Relaxed surfaces of MoB2O6 (P2221)

Miller indices refer to the conventional cell with roughly a = 3.9 Å, b = 4.3 Å, c = 27.1 Å. A slab's termination, or an adsorbate's site, needn't be the most stable one. Unless it was free, the lattice is the bulk crystal's, which may come from another functional.

A (001) slab (16 B, 8 Mo and 48 O atoms), relaxed in r2SCAN:
72
Lattice="5.7984 0 0 0.6359 5.7634 0 0 0 41.6801" pbc="T T F"
O 2.478 4.442 8.309
O 5.733 0.777 8.473
O 2.277 1.062 8.47
B 1.024 1.585 8.628
B 3.286 5.507 8.612
O 0.847 2.869 8.993
O 4.529 5.272 9.079
B 1.652 3.929 9.248
B 4.739 0.554 9.363
O 4.599 1.294 10.502
O 1.576 4.554 10.475
O 2.968 2.934 12.014
O 2.596 0.282 12.223
Mo 3.84 1.432 12.216
O 5.953 2.935 12.316
Mo 1.236 4.241 12.314
O 6.004 5.626 12.511
O 4.249 1.63 14.038
O 1.963 4.257 14.055
O 5.758 0.218 15.689
O 2.654 0.238 15.808
Mo 4.536 2.043 15.843
O 5.901 3.043 15.812
Mo 1.979 4.931 15.825
O 3.216 3.173 16.018
O 4.469 1.382 17.609
O 1.782 4.521 17.677
B 5.306 1.211 18.67
O 0.604 2.023 18.742
B 2.65 4.215 18.695
O 3.771 4.988 18.822
O 2.44 3.214 19.595
O 5.054 0.307 19.655
B 1.545 2.196 19.714
B 4.74 5.102 19.777
O 1.567 1.37 20.805
O 4.751 4.289 20.875
B 2.374 1.27 21.903
O 3.44 2.108 22.025
B 5.569 4.176 21.966
O 0.881 4.955 22.085
O 2.155 0.32 22.859
O 5.295 3.26 22.938
B 4.367 2.259 23.01
B 1.899 5.053 22.985
O 2.108 4.157 24.003
O 4.445 1.408 24.071
O 0.925 5.731 25.662
Mo 5.11 1.402 25.837
O 0.455 2.65 25.868
Mo 2.537 4.308 25.855
O 3.745 5.493 25.872
O 3.429 2.817 25.991
O 4.667 1.163 27.642
O 1.866 4.366 27.625
O 3.033 2.469 29.169
O 0.353 2.713 29.364
Mo 1.77 3.645 29.366
Mo 4.425 0.778 29.464
O 3.783 5.431 29.458
O 0.661 5.51 29.666
O 4.371 1.547 31.178
O 2.118 3.949 31.206
B 3.651 1.768 32.318
B 1.506 4.093 32.432
O 2.52 1.042 32.601
O 6.161 3.409 32.688
B 4.905 3.725 33.052
B 3.253 5.544 33.068
O 3.982 2.731 33.207
O 4.522 5.029 33.21
O 2.106 4.857 33.371

A (100) slab (24 B, 12 Mo and 72 O atoms), relaxed in r2SCAN with the first 58 atoms held:
108
Lattice="4.319 0 0 0 27.1001 0 0 0 30.5943" pbc="T T F"
O 1.854 8.824 12.598
O 2.465 18.276 12.598
B 0.499 8.913 12.763
B 3.82 18.187 12.763
Mo 0.472 1.797 12.88
Mo 3.847 25.303 12.88
O 2.16 1.775 12.996
O 2.159 25.325 12.996
O 0 0 13.186
O 0.026 3.616 13.185
O 4.293 23.484 13.185
O 0.026 9.934 13.54
O 0 13.55 13.54
O 4.293 17.166 13.54
O 2.16 11.775 13.729
O 2.159 15.326 13.729
Mo 0.472 11.753 13.846
Mo 3.847 15.347 13.846
B 0.499 4.637 13.962
B 3.82 22.463 13.962
O 1.854 4.726 14.128
O 2.465 22.374 14.128
O 4.01 5.572 14.533
O 0.309 21.528 14.533
B 2.66 5.687 14.664
B 1.659 21.413 14.664
O 0.184 1.816 15.027
O 4.135 25.284 15.027
O 2.125 6.775 15.297
O 2.194 20.325 15.297
O 0.184 11.734 15.567
O 4.135 15.366 15.567
B 2.66 7.863 15.93
B 1.659 19.237 15.93
O 4.01 7.978 16.061
O 0.309 19.122 16.061
O 1.854 8.824 16.467
O 2.465 18.276 16.467
B 0.499 8.913 16.632
B 3.82 18.187 16.632
Mo 0.472 1.797 16.748
Mo 3.847 25.303 16.748
O 2.16 1.775 16.865
O 2.159 25.325 16.865
O 0 0 17.055
O 0.026 3.616 17.054
O 4.293 23.484 17.054
O 0.026 9.934 17.409
O 0 13.55 17.409
O 4.293 17.166 17.409
O 2.16 11.775 17.598
O 2.159 15.326 17.598
Mo 0.472 11.753 17.715
Mo 3.847 15.347 17.715
B 0.499 4.637 17.831
B 3.82 22.463 17.831
O 1.854 4.726 17.997
O 2.465 22.374 17.997
O 0.234 1.903 7.115
O 4.085 25.197 7.115
Mo 0.453 1.794 8.77
Mo 3.866 25.306 8.77
O 2.154 1.785 8.98
O 2.165 25.315 8.98
O 0 0 9.162
O 4.304 3.597 9.322
O 0.015 23.503 9.322
B 0.461 4.568 10.109
B 3.858 22.532 10.109
O 1.818 4.675 10.335
O 2.502 22.425 10.335
O 3.984 5.534 10.703
O 0.335 21.566 10.703
B 2.64 5.613 10.844
B 1.679 21.487 10.844
O 0.2 1.791 11.204
O 4.119 25.309 11.204
O 2.12 6.714 11.535
O 2.199 20.386 11.535
B 2.65 7.819 12.079
B 1.669 19.281 12.079
O 4.004 8.019 12.165
O 0.315 19.081 12.165
O 4.004 5.531 18.43
O 0.315 21.57 18.43
B 2.65 5.731 18.515
B 1.669 21.369 18.515
O 2.12 6.836 19.06
O 2.199 20.264 19.06
O 0.2 11.759 19.391
O 4.119 15.341 19.391
B 2.64 7.937 19.75
B 1.679 19.163 19.75
O 3.984 8.016 19.891
O 0.335 19.084 19.891
O 1.818 8.875 20.259
O 2.502 18.225 20.259
B 0.461 8.982 20.485
B 3.858 18.118 20.485
O 4.304 9.953 21.272
O 0.015 17.147 21.272
O 0 13.55 21.432
O 2.154 11.765 21.614
O 2.165 15.335 21.614
Mo 0.453 11.756 21.825
Mo 3.866 15.344 21.825
O 0.234 11.647 23.479
O 4.085 15.453 23.479
